Relaxed structures: P6/mmm HfB2(0001) on Fm-3m DyH2(111)

4 cells of HfB2(0001) on 3 of DyH2(111), with [2-1-10] along [1-21]; the film is strained by +1.0% and +1.0% in the plane and −0.2% along its normal. The learned potential PET-MAD placed the film on the substrate, for up to three pairs of terminations. DFT then relaxed up to 6 Å on each side of the interface, with the rest of the substrate held and the rest of the film rigid, and the same atoms of each slab alone.

The interface (32 B, 12 Dy, 24 H and 16 Hf atoms), relaxed in r2SCAN+rVV10:
84
Lattice="0 6.3298 0 -5.4817 -3.1649 0 0 0 38.4" pbc="T T F"
H -1.833 -1.051 7.136
H -3.661 2.114 7.136
H -0.006 2.114 7.136
Dy -3.662 -0.003 8.068
Dy -0.007 -0.003 8.068
Dy -1.835 3.162 8.068
H -3.666 -2.113 8.748
H -1.839 1.052 8.748
H -0.012 4.217 8.748
H -3.663 -0.001 10.257
H -0.009 -0.001 10.257
H -1.836 3.164 10.257
Dy -3.661 -2.113 11.036
Dy -1.834 1.051 11.036
Dy -0.007 4.216 11.036
H -1.835 -1.056 11.783
H -3.663 2.109 11.783
H -0.008 2.109 11.783
H -3.667 -2.107 13.281
H -1.832 1.045 13.275
H -5.479 1.058 13.276
Dy -3.647 2.113 13.956
Dy -0.019 2.116 13.953
Dy -1.83 5.261 13.956
H -3.656 -0.008 14.711
H -5.478 3.165 14.711
H -1.833 3.167 14.806
H -3.65 2.127 16.201
H -0.001 2.112 16.195
H -1.839 5.26 16.202
H -1.831 1.06 16.359
H -0.007 4.22 16.372
H -3.647 4.215 16.489
Dy -3.658 0.006 16.962
Dy -0.007 -0.001 16.962
Dy -1.802 3.15 17.105
B -5.366 -0.067 19.258
B -2.639 1.509 19.25
B -0.798 1.515 19.257
B -3.559 3.093 19.258
B -2.632 4.7 19.258
B -0.8 4.695 19.251
B -3.541 -0.065 19.401
B -5.369 3.098 19.401
Hf -4.456 -1.648 20.988
Hf -1.714 -0.064 20.992
Hf -4.457 1.515 20.991
Hf -1.716 3.1 20.959
B -5.371 -0.067 22.7
B -3.543 -0.066 22.718
B -2.629 1.518 22.699
B -0.801 1.519 22.7
B -5.37 3.1 22.718
B -3.542 3.1 22.7
B -2.629 4.681 22.7
B -0.802 4.682 22.699
Hf -4.456 -1.648 24.424
Hf -1.715 -0.065 24.424
Hf -4.456 1.517 24.424
Hf -1.715 3.1 24.424
B -5.37 -0.065 26.159
B -3.542 -0.065 26.159
B -2.629 1.517 26.159
B -0.802 1.517 26.159
B -5.37 3.1 26.159
B -3.542 3.1 26.159
B -2.629 4.682 26.159
B -0.802 4.682 26.159
Hf -4.458 -1.648 27.883
Hf -1.717 -0.066 27.883
Hf -4.458 1.517 27.883
Hf -1.717 3.099 27.883
B -5.372 -0.068 29.586
B -3.546 -0.067 29.587
B -2.632 1.515 29.586
B -0.805 1.515 29.587
B -5.372 3.097 29.586
B -3.546 3.098 29.587
B -2.632 4.68 29.586
B -0.805 4.68 29.587
Hf -4.457 -1.647 31.292
Hf -1.716 -0.065 31.292
Hf -4.457 1.518 31.292
Hf -1.716 3.1 31.292

The strained slab of P6/mmm HfB2(0001) alone (32 B and 16 Hf atoms), relaxed in r2SCAN+rVV10:
48
Lattice="0 6.3298 0 -5.4817 -3.1649 0 0 0 25.6" pbc="T T F"
B -5.365 -0.06 6.786
B -3.542 -0.068 6.786
B -2.624 1.523 6.786
B -0.801 1.515 6.786
B -5.365 3.105 6.786
B -3.542 3.097 6.786
B -2.624 4.687 6.786
B -0.801 4.68 6.786
Hf -4.453 -1.646 8.39
Hf -1.712 -0.064 8.39
Hf -4.453 1.519 8.39
Hf -1.712 3.101 8.39
B -5.367 -0.063 10.156
B -3.54 -0.064 10.156
B -2.626 1.519 10.156
B -0.799 1.518 10.156
B -5.367 3.102 10.156
B -3.54 3.1 10.156
B -2.626 4.684 10.156
B -0.799 4.683 10.156
Hf -4.453 -1.646 11.888
Hf -1.712 -0.064 11.888
Hf -4.453 1.519 11.888
Hf -1.712 3.101 11.888
B -5.367 -0.064 13.622
B -3.54 -0.064 13.622
B -2.626 1.519 13.622
B -0.799 1.519 13.622
B -5.367 3.101 13.622
B -3.54 3.101 13.622
B -2.626 4.684 13.622
B -0.799 4.684 13.622
Hf -4.455 -1.647 15.347
Hf -1.715 -0.064 15.347
Hf -4.455 1.518 15.347
Hf -1.715 3.101 15.347
B -5.37 -0.066 17.05
B -2.629 1.516 17.05
B -5.37 3.099 17.05
B -2.629 4.681 17.05
B -3.543 -0.066 17.05
B -0.802 1.517 17.05
B -3.543 3.099 17.05
B -0.802 4.682 17.05
Hf -4.454 -1.646 18.755
Hf -1.713 -0.063 18.755
Hf -4.454 1.519 18.755
Hf -1.713 3.102 18.755

The interface (32 B, 12 Dy, 24 H and 16 Hf atoms), relaxed in r2SCAN+rVV10:
84
Lattice="0 6.3298 0 -5.4817 -3.1649 0 0 0 38.4" pbc="T T F"
H -1.833 -1.051 6.859
H -3.661 2.114 6.859
H -0.006 2.114 6.859
Dy -3.662 -0.003 7.79
Dy -0.007 -0.003 7.79
Dy -1.835 3.162 7.79
H -3.666 -2.113 8.47
H -1.839 1.052 8.47
H -0.012 4.217 8.47
H -3.663 -0.001 9.979
H -0.009 -0.001 9.979
H -1.836 3.164 9.979
Dy -3.661 -2.113 10.758
Dy -1.834 1.051 10.758
Dy -0.007 4.216 10.758
H -1.835 -1.056 11.505
H -3.663 2.109 11.505
H -0.008 2.109 11.505
H -3.647 -2.097 12.983
H -5.471 1.063 12.983
H -1.816 1.058 12.984
Dy -5.471 -1.035 13.736
Dy -3.641 2.123 13.716
Dy -1.81 5.279 13.736
H -5.456 -3.15 14.471
H -3.631 0.018 14.47
H -1.817 3.17 14.507
H -5.462 -0.992 15.976
H -3.592 2.143 15.954
H -1.76 5.26 15.976
Dy -5.388 -3.106 16.717
Dy -3.553 0.042 16.716
Dy -1.833 3.159 16.711
H -3.734 -1.926 17.547
H -1.706 0.895 17.538
H -5.45 1.065 18.009
Hf -4.128 -1.392 19.557
Hf -1.452 0.307 19.552
Hf -4.159 1.825 19.616
Hf -1.35 3.451 19.688
B -5.053 -2.903 21.292
B -2.314 -1.314 21.293
B -5.04 0.255 21.302
B -3.223 0.256 21.292
B -2.308 1.84 21.299
B -0.478 1.834 21.293
B -3.226 3.427 21.298
B -0.483 5.018 21.3
Hf -4.132 -1.328 23.041
Hf -1.398 0.266 23.041
Hf -4.137 1.843 23.038
Hf -1.391 3.426 23.037
B -5.048 -2.904 24.76
B -2.307 -1.321 24.76
B -5.048 0.261 24.76
B -3.22 0.261 24.76
B -2.307 1.844 24.76
B -0.48 1.844 24.76
B -3.22 3.426 24.76
B -0.48 5.008 24.76
Hf -4.134 -1.321 26.494
Hf -1.393 0.261 26.494
Hf -4.134 1.844 26.494
Hf -1.393 3.426 26.494
B -5.047 -2.906 28.207
B -2.306 -1.323 28.207
B -5.047 0.259 28.207
B -3.22 0.26 28.207
B -2.306 1.842 28.207
B -0.479 1.842 28.207
B -3.22 3.425 28.207
B -0.479 5.007 28.207
Hf -4.135 -1.323 29.951
Hf -1.394 0.259 29.951
Hf -4.135 1.841 29.951
Hf -1.394 3.424 29.951
B -5.046 -2.905 31.536
B -2.305 -1.322 31.536
B -5.046 0.26 31.536
B -3.218 0.257 31.536
B -2.305 1.843 31.536
B -0.477 1.84 31.536
B -3.218 3.422 31.536
B -0.477 5.005 31.536

The strained slab of P6/mmm HfB2(0001) alone (32 B and 16 Hf atoms), relaxed in r2SCAN+rVV10:
48
Lattice="0 6.3298 0 -5.4817 -3.1649 0 0 0 25.6" pbc="T T F"
Hf -4.005 -1.249 6.855
Hf -1.264 0.334 6.855
Hf -4.005 1.916 6.855
Hf -1.264 3.499 6.855
B -4.918 -2.83 8.519
B -2.178 -1.248 8.519
B -4.918 0.335 8.519
B -3.092 0.333 8.519
B -2.178 1.917 8.519
B -0.351 1.915 8.519
B -3.092 3.498 8.519
B -0.351 5.08 8.519
Hf -4.005 -1.249 10.256
Hf -1.264 0.334 10.256
Hf -4.005 1.916 10.256
Hf -1.264 3.499 10.256
B -4.919 -2.831 11.978
B -2.178 -1.249 11.978
B -4.919 0.334 11.978
B -3.092 0.334 11.978
B -2.178 1.916 11.978
B -0.351 1.916 11.978
B -3.092 3.499 11.978
B -0.351 5.081 11.978
Hf -4.005 -1.249 13.713
Hf -1.264 0.334 13.713
Hf -4.005 1.916 13.713
Hf -1.264 3.499 13.713
B -4.918 -2.833 15.425
B -2.178 -1.25 15.425
B -4.918 0.332 15.425
B -3.091 0.332 15.426
B -2.178 1.914 15.425
B -0.35 1.915 15.426
B -3.091 3.497 15.426
B -0.35 5.08 15.426
Hf -4.006 -1.251 17.17
Hf -1.265 0.332 17.17
Hf -4.006 1.914 17.17
Hf -1.265 3.497 17.17
B -4.917 -2.832 18.755
B -2.176 -1.25 18.755
B -4.917 0.333 18.755
B -3.09 0.33 18.755
B -2.176 1.915 18.755
B -0.349 1.913 18.755
B -3.09 3.495 18.755
B -0.349 5.077 18.755
